Relaxed structures from a DFT study of an O vacancy near the interface of amorphous HfO2 on amorphous SiO2

They can include metastable forms and reference structures, such as a clean host or a free molecule. Learned potentials proposed many of the starting structures, and made any amorphous part.

A reaction's end (HHf40O149Si35, charge +1), relaxed in r2SCAN:
225
Lattice="11 0 0 0 11 0 0 0 24.3671" pbc="T T T"
O 7.039 3.686 0.079
Hf 8.034 7.357 0.126
Si 7.99 2.364 0.182
Hf 3.292 10.757 0.237
O 0.779 8.688 0.52
O 1.185 3.269 0.576
O 7.024 1.25 0.937
Hf 4.326 7.599 0.902
O 9.31 2.797 1.072
Hf 10.595 4.637 1.137
O 6.242 8.016 1.226
O 1.589 0.256 1.289
Hf 10.795 10.325 1.31
O 9.036 8.708 1.403
O 8.715 5.82 1.46
Hf 7.263 10.088 1.481
O 3.962 0.888 1.881
O 3.414 9.274 1.885
O 9.04 0.142 1.982
Hf 2.206 2.102 2.081
O 0.642 5.888 2.296
O 4.18 3.375 2.514
O 3.439 6.702 2.48
Hf 5.656 1.954 2.692
O 5.825 10.798 2.927
O 0.198 1.504 2.981
O 7.38 3.013 2.97
O 0.208 9.122 2.985
Hf 9.256 1.894 3.097
O 9.817 4.139 3.228
Hf 7.895 4.971 3.17
Hf 1.641 7.637 3.228
O 7.552 9.162 3.312
O 1.595 3.523 3.427
Hf 9.34 8.294 3.427
Hf 3.709 10.462 3.508
O 5.966 5.498 3.613
Hf 3.987 5.068 3.658
O 2.553 1.024 3.949
Hf 0.385 5.002 4.336
O 8.328 6.668 4.299
O 8.193 0.608 4.368
O 10.915 7.113 4.434
O 2.755 8.768 4.484
O 5.387 1.707 4.643
O 2.192 6.002 4.609
Hf 6.671 10.135 4.846
Hf 1.123 2.004 5.004
O 9.996 2.349 5.196
O 4.679 10.205 5.229
O 3.898 3.907 5.343
O 9.287 9.099 5.336
O 7.627 4.429 5.436
O 6.152 8.207 5.441
Hf 6.551 6.25 5.635
O 4.489 6.317 5.577
O 0.298 0.189 5.73
O 1.28 3.896 5.841
Hf 9.215 0.361 6.083
O 10.178 5.307 6.051
Hf 4.133 8.391 6.131
Hf 9.845 7.317 6.247
Hf 4.472 2.218 6.339
O 2.448 1.662 6.64
Hf 9.057 3.641 6.564
Hf 2.768 5.188 6.58
O 7.308 10.661 6.705
O 8.035 6.791 7.047
O 0.474 8.077 7.149
O 8.379 1.848 7.162
Hf 0.827 10.118 7.292
O 2.777 9.741 7.366
O 4.908 0.576 7.536
O 3.182 7.043 7.481
O 5.921 2.907 7.627
O 9.804 10.372 7.813
O 5.095 8.778 7.904
O 0.028 3.063 8.048
O 3.425 3.733 7.966
O 1.269 5.54 8.036
O 5.814 5.781 8.113
Hf 6.791 0.976 8.217
Hf 1.862 2.279 8.505
O 8.798 4.258 8.506
O 0.91 0.498 8.773
Hf 1.68 7.447 8.798
Hf 7.789 6.062 8.943
Hf 4.033 10.363 8.941
Hf 5.106 4.054 9.241
Hf 10.833 4.673 9.214
O 9.801 6.545 9.208
Hf 4.904 7.395 9.333
O 3.368 1.313 9.513
O 0.44 8.985 9.599
O 6.111 10.486 9.614
O 8.457 1.172 9.66
O 3.187 8.513 9.678
O 6.937 7.628 9.807
Hf 10.097 10.86 9.776
O 3.817 5.788 9.953
O 5.983 2.233 10.085
O 6.868 4.659 10.207
O 1.368 3.556 10.335
O 1.073 6.294 10.508
Hf 7.999 2.968 10.556
O 9.066 9.305 10.651
O 9.829 3.807 10.915
Hf 10.407 7.708 10.88
Hf 7.055 9.364 11.007
O 3.965 3.632 11.091
O 10.827 0.942 11.264
O 5.109 8.356 11.295
O 3.92 10.635 11.269
Hf 4.385 1.694 11.351
Hf 2.615 5.119 11.456
H 2.042 0.781 11.803
Hf 0.219 2.72 11.887
O 8.969 6.649 11.855
O 2.31 1.613 12.237
Si 4.177 9.342 12.212
O 7.379 10.89 12.187
O 7.953 2.433 12.42
O 0.323 7.939 12.584
O 5.525 1.614 12.933
O 1.107 4.247 13.041
O 3.458 6.005 13.007
O 7.248 8.185 12.97
O 2.854 8.837 12.977
Si 7.087 1.206 13.065
Si 8.382 7.025 13.291
O 5.226 9.752 13.411
Si 1.462 1.444 13.925
O 1.488 10.831 13.968
O 7.731 5.782 14.085
Si 0.025 7.594 14.124
O 9.679 4.065 14.225
Si 6.183 8.69 14.154
O 9.421 7.756 14.306
Si 2.153 9.422 14.338
Si 0.254 4.539 14.447
Si 4.313 6.087 14.375
O 5.048 4.643 14.539
O 5.368 7.34 14.456
O 7.535 0.94 14.592
O 0.405 6.114 14.598
O 2.703 1.973 14.843
O 0.964 8.558 14.993
Si 8.408 4.694 15.086
O 7.101 9.405 15.277
O 3.303 9.518 15.452
O 7.204 3.759 15.662
Si 7.756 10.85 15.746
O 0.685 3.869 15.835
O 3.462 6.302 15.752
Si 5.584 3.885 15.878
O 4.917 2.422 16.116
O 9.323 10.886 16.198
Si 3.376 1.967 16.322
O 9.133 5.39 16.352
O 0.367 1.434 16.83
O 3.118 0.555 17.047
Si 3.401 9.977 16.993
O 7.003 0.264 17.105
Si 0.934 2.95 17.14
O 5.065 4.77 17.154
Si 4.19 6.149 17.206
O 2.544 2.976 17.289
Si 10.071 0.638 17.437
O 5.286 7.298 17.506
O 4.903 9.825 17.453
Si 8.95 5.689 17.931
O 2.483 9.041 17.927
O 9.208 1.793 18.207
O 7.617 6.505 18.158
Si 6.222 10.333 18.151
O 3.068 6.406 18.348
O 0.214 3.442 18.507
O 10.207 6.538 18.469
Si 6.453 7.467 18.612
O 7.019 8.984 18.564
O 10.427 10.559 18.591
O 8.754 4.313 18.741
Si 2.631 7.841 19.016
Si 9.72 3.078 19.066
O 5.936 0.201 19.468
O 1.218 7.633 19.707
Si 10.683 7.222 19.851
O 5.952 7.059 20.102
Si 9.893 10.187 20.084
O 3.693 8.328 20.155
O 9.861 8.578 20.204
O 8.41 10.758 20.365
Si 6.994 0.479 20.646
O 9.66 2.834 20.677
O 7.184 2.068 20.771
O 10.488 6.159 21.068
Si 4.747 7.516 21.09
O 10.894 10.88 21.16
Si 8.331 2.825 21.618
O 3.933 6.258 21.702
O 7.79 4.298 21.992
O 6.334 10.94 22.007
O 5.403 8.47 22.249
Si 0.413 0.326 22.614
O 0.97 1.867 22.598
Si 10.664 6.577 22.63
O 1.033 7.509 22.577
O 5.19 4.205 22.683
O 2.58 4.107 22.788
Si 3.868 5.129 22.88
O 1.722 10.285 22.948
O 8.517 2.026 23.037
Si 6.121 9.717 23.004
Si 6.682 4.615 23.145
O 9.417 7.441 23.126
Si 1.949 2.799 23.517
Si 1.592 8.67 23.515
O 6.774 6.151 23.553
O 10.787 5.342 23.685
O 10.418 0.011 23.819
O 3.18 8.614 23.849
O 7.494 9.34 23.79
O 3.07 1.789 24.12
O 3.926 5.919 24.284
O 5.245 10.262 24.278

A reaction's end (HHf40O149Si35, charge +1), relaxed in r2SCAN:
225
Lattice="11 0 0 0 11 0 0 0 24.3671" pbc="T T T"
O 7.047 3.696 0.053
Hf 8.046 7.356 0.148
Si 7.999 2.375 0.169
Hf 3.312 10.765 0.213
O 1.212 3.264 0.562
O 0.806 8.721 0.554
O 7.024 1.262 0.913
Hf 4.34 7.609 0.896
O 9.314 2.799 1.068
Hf 10.605 4.616 1.139
O 6.256 8.013 1.232
O 1.624 0.275 1.258
Hf 10.815 10.381 1.349
O 9.042 8.715 1.411
O 8.727 5.816 1.466
Hf 7.265 10.089 1.479
O 3.978 0.898 1.862
O 3.43 9.282 1.866
O 9.021 0.148 1.978
Hf 2.224 2.104 2.069
O 0.657 5.874 2.282
O 4.171 3.383 2.511
O 3.449 6.711 2.466
Hf 5.658 1.96 2.676
O 0.176 1.423 2.939
O 5.829 10.805 2.918
O 7.379 3.021 2.957
O 0.212 9.144 2.995
Hf 9.247 1.888 3.1
O 9.822 4.128 3.224
Hf 7.91 4.973 3.18
Hf 1.635 7.638 3.201
O 7.552 9.17 3.317
O 1.541 3.478 3.41
Hf 9.344 8.31 3.425
Hf 3.717 10.461 3.49
O 5.985 5.517 3.605
Hf 4.015 5.089 3.653
O 2.547 1.013 3.922
Hf 0.397 4.992 4.324
O 8.343 6.68 4.306
O 8.188 0.61 4.372
O 10.926 7.112 4.408
O 2.763 8.758 4.454
O 5.391 1.704 4.625
O 2.203 5.987 4.586
Hf 6.662 10.145 4.844
Hf 1.119 1.976 4.991
O 10.003 2.33 5.175
O 4.668 10.206 5.221
O 3.904 3.903 5.318
O 9.3 9.105 5.337
O 7.641 4.434 5.425
O 6.147 8.208 5.425
O 4.501 6.307 5.567
Hf 6.566 6.259 5.639
O 0.3 0.177 5.765
O 1.292 3.876 5.826
O 10.191 5.3 6.024
Hf 9.213 0.345 6.091
Hf 4.122 8.381 6.104
Hf 9.851 7.308 6.223
Hf 4.484 2.219 6.322
O 2.459 1.652 6.606
Hf 9.075 3.631 6.554
Hf 2.769 5.175 6.565
O 7.302 10.664 6.699
O 8.051 6.803 7.044
O 8.396 1.842 7.173
O 0.463 8.059 7.155
Hf 0.798 10.099 7.338
O 3.154 7.042 7.437
O 2.757 9.743 7.361
O 4.911 0.583 7.526
O 5.941 2.904 7.604
O 9.776 10.367 7.837
O 3.446 3.72 7.938
O 5.085 8.762 7.874
O 0.017 3.058 8.013
O 1.268 5.517 8.029
O 5.832 5.789 8.104
Hf 6.794 0.986 8.225
Hf 1.852 2.284 8.446
O 8.825 4.292 8.46
O 0.877 0.523 8.794
Hf 1.688 7.423 8.794
Hf 7.801 6.057 8.936
Hf 4.033 10.346 8.91
Hf 5.137 4.033 9.217
Hf 10.819 4.654 9.212
O 9.803 6.534 9.239
Hf 4.931 7.397 9.32
O 3.336 1.285 9.47
O 0.437 8.976 9.589
O 6.117 10.452 9.564
O 8.437 1.161 9.696
O 3.203 8.498 9.663
O 6.96 7.638 9.8
Hf 10.09 10.878 9.809
O 3.809 5.817 9.924
O 5.966 2.207 10.076
O 6.904 4.631 10.191
O 1.411 3.555 10.262
O 1.077 6.281 10.499
Hf 7.966 2.926 10.656
O 9.068 9.33 10.714
O 9.855 3.696 10.9
Hf 10.404 7.708 10.878
O 4.001 3.648 10.99
Hf 7.049 9.389 10.991
O 3.926 10.59 11.246
Hf 4.23 1.663 11.301
O 5.141 8.335 11.293
O 10.706 0.911 11.367
Hf 2.635 5.105 11.406
Hf 0.37 2.657 11.825
O 8.959 6.667 11.881
O 2.398 1.868 12.249
Si 4.176 9.302 12.19
O 7.13 10.971 12.161
O 7.674 2.497 12.516
O 0.347 7.901 12.568
O 0.998 4.296 12.995
O 3.483 5.877 13.021
O 7.249 8.236 12.994
O 2.897 8.688 12.965
Si 6.839 1.232 13.12
O 5.244 1.622 13.071
Si 8.382 7.072 13.31
O 5.162 9.721 13.446
Si 1.723 1.437 13.74
O 1.991 10.872 13.968
H 4.011 1.953 14.14
O 7.721 5.853 14.14
Si 0.041 7.63 14.116
Si 6.14 8.663 14.167
O 9.646 4.12 14.264
O 9.439 7.81 14.303
Si 2.291 9.349 14.332
Si 0.223 4.59 14.419
Si 4.321 6.021 14.389
O 5.366 7.28 14.428
O 7.341 0.914 14.622
O 5.063 4.582 14.634
O 0.419 6.161 14.648
O 3.154 2.044 14.691
O 0.952 8.678 14.925
Si 8.417 4.774 15.136
O 7.017 9.377 15.328
O 3.382 9.27 15.522
O 0.718 3.836 15.754
O 7.248 3.835 15.779
O 3.462 6.264 15.761
Si 7.651 10.839 15.771
Si 5.639 3.924 16.008
O 9.225 10.912 16.193
O 5.035 2.428 16.302
Si 3.5 1.951 16.362
O 9.174 5.483 16.374
O 3.092 0.49 16.833
O 0.327 1.403 16.8
Si 3.377 9.907 17
O 6.913 0.262 17.136
Si 0.903 2.914 17.063
O 2.527 2.911 17.196
O 5.057 4.806 17.249
Si 4.181 6.19 17.222
Si 10.013 0.642 17.422
O 5.289 7.34 17.477
O 4.809 9.857 17.645
Si 8.964 5.744 17.952
O 2.392 9.077 17.963
O 9.182 1.823 18.19
O 7.614 6.534 18.17
Si 6.183 10.354 18.234
O 0.219 3.438 18.437
O 3.059 6.465 18.355
O 10.21 6.593 18.503
Si 6.438 7.488 18.613
O 6.999 9.007 18.605
O 10.37 10.571 18.584
O 8.777 4.35 18.733
Si 9.729 3.1 19.039
Si 2.603 7.881 19.051
O 5.932 0.244 19.537
O 1.216 7.648 19.775
Si 10.675 7.252 19.898
O 5.914 7.056 20.085
Si 9.883 10.215 20.1
O 3.685 8.373 20.166
O 9.854 8.608 20.241
O 8.405 10.786 20.398
Si 7.005 0.526 20.698
O 9.687 2.862 20.651
O 7.205 2.114 20.783
O 10.477 6.171 21.093
Si 4.736 7.545 21.091
O 10.898 10.91 21.157
Si 8.369 2.865 21.613
O 3.92 6.294 21.707
O 7.828 4.338 21.986
O 6.354 10.995 22.065
O 5.425 8.508 22.221
Si 0.42 0.335 22.622
O 0.984 1.873 22.591
O 5.212 4.238 22.644
O 1.038 7.5 22.617
Si 10.668 6.574 22.657
O 2.599 4.116 22.775
Si 3.882 5.146 22.871
O 1.723 10.284 22.941
O 8.555 2.056 23.025
Si 6.144 9.73 23.014
Si 6.7 4.64 23.127
O 9.431 7.448 23.153
Si 1.975 2.802 23.501
O 6.782 6.173 23.546
Si 1.596 8.678 23.536
O 10.784 5.321 23.687
O 10.434 0.024 23.835
O 3.193 8.619 23.834
O 7.514 9.338 23.789
O 3.107 1.789 24.076
O 3.946 5.921 24.281
O 5.267 10.244 24.299

A reaction's end (HHf40O149Si35, charge +1), relaxed in r2SCAN:
225
Lattice="11 0 0 0 11 0 0 0 24.3671" pbc="T T T"
O 7.012 3.693 0.095
Si 7.976 2.378 0.198
Hf 8.04 7.358 0.151
Hf 3.297 10.763 0.213
O 0.782 8.713 0.545
O 1.195 3.259 0.564
O 7.007 1.258 0.939
Hf 4.34 7.617 0.889
O 9.302 2.806 1.079
Hf 10.607 4.622 1.146
O 1.616 0.266 1.268
O 6.255 8.024 1.251
Hf 10.805 10.37 1.345
O 9.036 8.714 1.416
O 8.732 5.814 1.46
Hf 7.258 10.082 1.487
O 3.975 0.894 1.858
O 3.409 9.273 1.872
O 9.02 0.151 1.981
Hf 2.221 2.102 2.062
O 0.661 5.882 2.288
O 4.182 3.381 2.503
O 3.457 6.714 2.463
Hf 5.661 1.957 2.667
O 0.186 1.439 2.946
O 5.822 10.796 2.918
O 7.382 3.017 2.966
O 0.216 9.139 2.995
Hf 9.254 1.89 3.103
O 9.829 4.135 3.231
Hf 7.912 4.972 3.17
Hf 1.647 7.641 3.2
O 7.565 9.184 3.333
O 1.555 3.488 3.404
Hf 9.349 8.309 3.434
Hf 3.716 10.46 3.487
Hf 4.025 5.09 3.638
O 5.992 5.522 3.593
O 2.558 1.021 3.921
Hf 0.409 4.994 4.328
O 8.348 6.678 4.295
O 8.2 0.614 4.38
O 10.938 7.111 4.42
O 2.768 8.761 4.464
O 5.42 1.691 4.624
O 2.217 5.991 4.585
Hf 6.663 10.164 4.849
Hf 1.133 1.986 4.986
O 10.015 2.338 5.176
O 4.667 10.22 5.224
O 3.935 3.903 5.31
O 9.326 9.102 5.346
O 7.639 4.438 5.417
O 6.154 8.222 5.423
O 4.511 6.318 5.551
Hf 6.577 6.269 5.631
O 0.316 0.186 5.758
O 1.321 3.879 5.822
O 10.203 5.295 6.036
Hf 9.229 0.342 6.093
Hf 4.137 8.395 6.103
Hf 9.882 7.312 6.235
Hf 4.511 2.215 6.31
Hf 9.067 3.632 6.533
O 2.485 1.645 6.598
Hf 2.808 5.184 6.55
O 7.322 10.657 6.705
O 8.069 6.81 7.028
O 0.5 8.076 7.146
O 8.412 1.841 7.169
Hf 0.825 10.116 7.329
O 2.779 9.738 7.376
O 4.932 0.588 7.532
O 3.22 7.041 7.46
O 5.97 2.906 7.587
O 9.81 10.372 7.841
O 3.472 3.727 7.93
O 5.117 8.797 7.867
O 0.062 3.054 8.01
O 1.303 5.543 7.994
O 5.864 5.789 8.071
Hf 6.815 0.981 8.228
Hf 1.898 2.278 8.434
O 8.849 4.284 8.45
O 0.914 0.522 8.801
Hf 1.721 7.448 8.779
Hf 7.828 6.061 8.917
Hf 4.053 10.363 8.93
Hf 5.176 4.024 9.2
Hf 10.859 4.673 9.157
O 9.836 6.547 9.191
Hf 4.965 7.412 9.28
O 3.376 1.307 9.477
O 0.473 8.978 9.599
O 6.135 10.469 9.596
O 8.479 1.16 9.675
O 3.233 8.5 9.665
O 6.988 7.64 9.769
Hf 10.126 10.869 9.815
O 3.864 5.818 9.909
O 6.011 2.219 10.056
O 6.927 4.644 10.173
O 1.45 3.573 10.256
O 1.109 6.273 10.465
Hf 8.015 2.936 10.598
O 9.106 9.298 10.68
O 9.904 3.737 10.852
Hf 10.43 7.686 10.864
O 4.035 3.652 10.988
Hf 7.088 9.368 10.995
O 3.918 10.602 11.243
Hf 4.277 1.679 11.337
O 5.163 8.339 11.261
O 10.73 0.937 11.366
Hf 2.702 5.132 11.357
Hf 0.378 2.704 11.763
O 8.971 6.64 11.846
Si 4.202 9.304 12.165
O 7.359 10.904 12.172
O 2.387 1.878 12.293
O 7.852 2.462 12.457
O 0.382 7.821 12.558
O 5.438 1.568 12.911
O 3.446 5.903 13.007
O 7.261 8.197 12.968
O 2.936 8.685 12.96
Si 7.007 1.199 13.06
O 0.921 4.125 13.129
Si 8.39 7.031 13.282
O 5.216 9.733 13.391
Si 1.932 1.391 13.78
H 0.477 1.762 13.799
O 1.951 10.826 13.958
O 7.709 5.82 14.104
Si 0.056 7.57 14.106
Si 6.161 8.658 14.137
O 9.453 7.77 14.268
Si 2.313 9.309 14.333
O 9.59 4.064 14.357
Si 4.297 6.042 14.375
O 5.352 7.295 14.395
Si 0.161 4.529 14.528
O 7.442 0.92 14.592
O 5.026 4.605 14.601
O 0.4 6.104 14.665
O 2.771 2.175 14.877
O 0.98 8.616 14.907
Si 8.345 4.757 15.16
O 7.037 9.374 15.293
O 3.398 9.282 15.523
O 3.447 6.306 15.746
O 7.17 3.817 15.773
Si 7.654 10.839 15.755
O 0.642 3.825 15.887
Si 5.554 3.902 15.973
O 9.208 10.883 16.245
O 4.926 2.428 16.253
Si 3.381 1.979 16.374
O 9.065 5.513 16.391
O 3.071 0.485 16.85
O 0.298 1.387 16.867
Si 3.356 9.917 17.01
O 6.839 0.269 17.073
Si 0.886 2.891 17.18
O 5 4.798 17.221
Si 4.172 6.204 17.207
O 2.494 2.889 17.376
O 5.316 7.325 17.445
Si 9.991 0.616 17.474
O 4.768 9.825 17.698
O 2.352 9.078 17.949
Si 8.92 5.718 17.983
Si 6.16 10.364 18.207
O 9.142 1.776 18.254
O 7.605 6.529 18.292
O 3.068 6.496 18.354
O 0.179 3.4 18.544
O 10.197 6.539 18.511
Si 6.422 7.514 18.615
O 7.004 9.027 18.562
O 10.346 10.528 18.617
O 8.729 4.307 18.73
Si 2.571 7.896 19.049
Si 9.678 3.069 19.088
O 5.941 0.255 19.513
O 1.181 7.638 19.759
Si 10.649 7.222 19.897
O 5.86 7.122 20.082
Si 9.853 10.176 20.128
O 3.616 8.397 20.198
O 9.816 8.568 20.259
O 8.384 10.763 20.445
Si 6.981 0.513 20.704
O 9.638 2.857 20.702
O 7.165 2.101 20.816
O 10.47 6.144 21.101
Si 4.683 7.565 21.1
O 10.879 10.876 21.174
Si 8.32 2.856 21.651
O 3.893 6.289 21.703
O 7.788 4.332 22.028
O 6.299 10.973 22.055
O 5.383 8.491 22.257
Si 0.405 0.33 22.625
O 0.967 1.869 22.587
O 1.024 7.505 22.607
O 5.179 4.238 22.675
Si 10.661 6.567 22.657
O 2.571 4.117 22.776
Si 3.849 5.152 22.874
O 1.711 10.287 22.948
Si 6.12 9.719 23.023
O 8.511 2.043 23.058
Si 6.663 4.638 23.168
O 9.416 7.432 23.151
Si 1.953 2.8 23.499
Si 1.58 8.678 23.532
O 6.747 6.17 23.591
O 10.791 5.325 23.698
O 10.421 0.029 23.842
O 3.175 8.624 23.84
O 7.499 9.336 23.787
O 3.085 1.79 24.083
O 3.907 5.935 24.281
O 5.255 10.233 24.318

A reaction's end (HHf40O149Si35, charge +1), relaxed in r2SCAN:
225
Lattice="11 0 0 0 11 0 0 0 24.3671" pbc="T T T"
O 7.036 3.681 0.069
Hf 8.03 7.355 0.129
Si 7.987 2.358 0.17
Hf 3.289 10.764 0.222
O 0.76 8.706 0.516
O 1.184 3.261 0.577
O 7.016 1.247 0.924
Hf 4.32 7.611 0.895
O 9.307 2.789 1.059
Hf 10.592 4.633 1.134
O 6.238 8.019 1.225
O 1.593 0.262 1.272
Hf 10.793 10.347 1.327
O 9.023 8.706 1.409
O 8.717 5.81 1.451
Hf 7.257 10.084 1.482
O 3.96 0.892 1.869
O 3.41 9.277 1.878
O 9.023 0.141 1.988
Hf 2.201 2.096 2.081
O 0.646 5.878 2.293
O 4.177 3.381 2.513
O 3.444 6.709 2.475
Hf 5.654 1.957 2.675
O 5.823 10.801 2.92
O 0.188 1.464 2.968
O 7.379 3.012 2.961
O 0.21 9.123 2.984
Hf 9.253 1.889 3.103
O 9.82 4.131 3.223
Hf 7.902 4.967 3.168
Hf 1.645 7.635 3.228
O 7.554 9.178 3.326
O 1.569 3.495 3.429
Hf 9.339 8.305 3.434
Hf 3.713 10.46 3.502
O 5.979 5.511 3.604
Hf 4.007 5.08 3.656
O 2.547 1.014 3.938
Hf 0.395 4.992 4.335
O 8.336 6.674 4.288
O 8.204 0.613 4.388
O 10.927 7.111 4.431
O 2.765 8.765 4.479
O 5.402 1.702 4.628
O 2.203 5.992 4.6
Hf 6.668 10.159 4.855
Hf 1.128 1.991 5.011
O 10.008 2.347 5.194
O 4.673 10.22 5.234
O 3.916 3.909 5.333
O 9.308 9.098 5.347
O 7.638 4.435 5.426
O 6.157 8.222 5.441
O 4.505 6.321 5.572
Hf 6.569 6.266 5.628
O 0.307 0.186 5.769
O 1.301 3.89 5.843
O 10.192 5.302 6.045
Hf 9.221 0.35 6.11
Hf 4.14 8.399 6.132
Hf 9.872 7.317 6.247
Hf 4.498 2.22 6.327
O 2.474 1.657 6.622
Hf 9.064 3.638 6.557
Hf 2.784 5.185 6.578
O 7.312 10.67 6.714
O 8.057 6.801 7.039
O 8.408 1.845 7.194
O 0.487 8.068 7.172
Hf 0.828 10.111 7.335
O 2.784 9.761 7.386
O 3.174 7.054 7.455
O 4.924 0.593 7.554
O 5.955 2.913 7.599
O 9.806 10.36 7.849
O 5.104 8.778 7.905
O 0.045 3.059 8.034
O 3.459 3.728 7.951
O 1.29 5.528 8.056
O 5.832 5.794 8.114
Hf 6.8 0.999 8.249
Hf 1.886 2.286 8.474
O 8.824 4.277 8.483
O 0.9 0.523 8.801
Hf 1.713 7.432 8.818
Hf 7.804 6.06 8.93
Hf 4.046 10.372 8.956
Hf 5.149 4.032 9.231
Hf 10.837 4.652 9.215
O 9.81 6.534 9.242
Hf 4.934 7.402 9.338
O 3.362 1.311 9.522
O 0.465 8.975 9.614
O 6.128 10.475 9.615
O 8.496 1.163 9.709
O 3.215 8.519 9.684
O 6.965 7.623 9.825
Hf 10.118 10.869 9.816
O 3.789 5.835 9.929
O 6.011 2.23 10.06
O 6.905 4.664 10.207
O 1.436 3.554 10.286
O 1.083 6.304 10.543
Hf 7.986 2.95 10.613
O 9.085 9.296 10.665
O 9.887 3.687 10.886
Hf 10.425 7.702 10.887
O 4.038 3.678 11.027
Hf 7.076 9.373 11.003
O 5.138 8.355 11.316
O 3.912 10.618 11.294
O 10.87 0.801 11.422
Hf 4.23 1.699 11.411
Hf 2.646 5.111 11.431
Hf 0.358 2.649 11.829
O 9.029 6.632 11.922
Si 4.209 9.338 12.227
O 7.366 10.884 12.213
O 2.428 1.917 12.39
O 7.874 2.447 12.47
O 0.306 8.077 12.614
O 5.459 1.579 12.928
H 0.838 10.692 12.893
O 0.999 4.305 12.977
O 3.466 5.977 13.016
O 7.249 8.178 12.975
O 2.907 8.778 13.027
Si 7.021 1.197 13.08
Si 8.383 7.032 13.323
O 5.223 9.747 13.456
O 1.444 10.811 13.66
Si 1.639 1.597 13.846
O 7.701 5.818 14.135
Si 0.001 7.632 14.131
O 9.627 4.095 14.248
Si 6.197 8.681 14.169
O 9.406 7.788 14.343
Si 2.15 9.403 14.312
Si 0.2 4.57 14.401
Si 4.307 6.083 14.39
O 5.36 7.343 14.48
O 7.462 0.939 14.615
O 5.023 4.632 14.585
O 0.392 6.15 14.579
O 2.752 1.676 15.002
O 0.947 8.612 15.005
Si 8.38 4.72 15.125
O 7.131 9.39 15.283
O 3.151 9.845 15.453
O 7.183 3.79 15.722
Si 7.767 10.846 15.744
O 0.699 3.87 15.761
O 3.439 6.328 15.757
Si 5.565 3.893 15.933
O 9.349 10.917 16.149
O 4.917 2.427 16.2
O 9.137 5.409 16.375
Si 3.396 1.943 16.469
O 0.376 1.448 16.837
Si 3.404 10.053 17.041
O 7.073 0.232 17.142
Si 0.906 2.985 17.1
O 5.02 4.784 17.192
Si 4.135 6.153 17.226
O 2.515 3.034 17.278
O 4.953 9.824 17.28
O 3.193 0.614 17.357
Si 10.062 0.663 17.418
O 5.214 7.306 17.562
Si 8.922 5.713 17.946
O 2.529 9.027 17.907
O 7.57 6.51 18.128
Si 6.206 10.315 18.128
O 9.189 1.827 18.161
O 2.995 6.391 18.354
O 0.168 3.496 18.452
O 10.167 6.578 18.483
Si 6.408 7.447 18.64
O 6.956 8.966 18.609
O 10.393 10.583 18.58
O 8.716 4.341 18.76
Si 9.69 3.101 19.041
Si 2.615 7.841 19.021
O 5.873 0.193 19.432
O 1.186 7.702 19.696
Si 10.658 7.26 19.86
O 5.939 7.014 20.132
Si 9.854 10.215 20.076
O 3.693 8.313 20.151
O 9.825 8.607 20.212
O 8.362 10.777 20.321
Si 6.937 0.476 20.613
O 9.624 2.82 20.646
O 7.134 2.063 20.758
O 10.485 6.181 21.065
Si 4.731 7.496 21.105
O 10.841 10.907 21.163
Si 8.297 2.812 21.596
O 3.897 6.251 21.705
O 7.766 4.289 21.973
O 6.295 10.913 21.973
O 5.387 8.449 22.262
Si 0.385 0.335 22.616
O 0.948 1.874 22.596
Si 10.662 6.579 22.634
O 1.029 7.511 22.58
O 5.176 4.209 22.687
O 2.563 4.107 22.789
Si 3.851 5.126 22.887
O 1.695 10.29 22.93
O 8.495 2.017 23.016
Si 6.112 9.707 22.998
Si 6.673 4.613 23.139
O 9.415 7.441 23.131
Si 1.938 2.795 23.513
O 6.774 6.148 23.549
Si 1.574 8.683 23.513
O 10.787 5.337 23.679
O 10.402 0.024 23.832
O 3.164 8.628 23.843
O 7.488 9.338 23.778
O 3.07 1.783 24.091
O 3.914 5.925 24.285
O 5.24 10.257 24.272
